Relaxed crystal structures

MnPdGe (P-62m), relaxed in r2SCAN:
{"group": "P-62m", "cell": {"a": 6.617, "c": 3.653}, "sites": [["Mn", "3g", 0.5887, 0, 0.5], ["Pd", "3f", 0.2605, 0, 0], ["Ge", "1b", 0, 0, 0.5], ["Ge", "2c", "1/3", "2/3", 0]]}
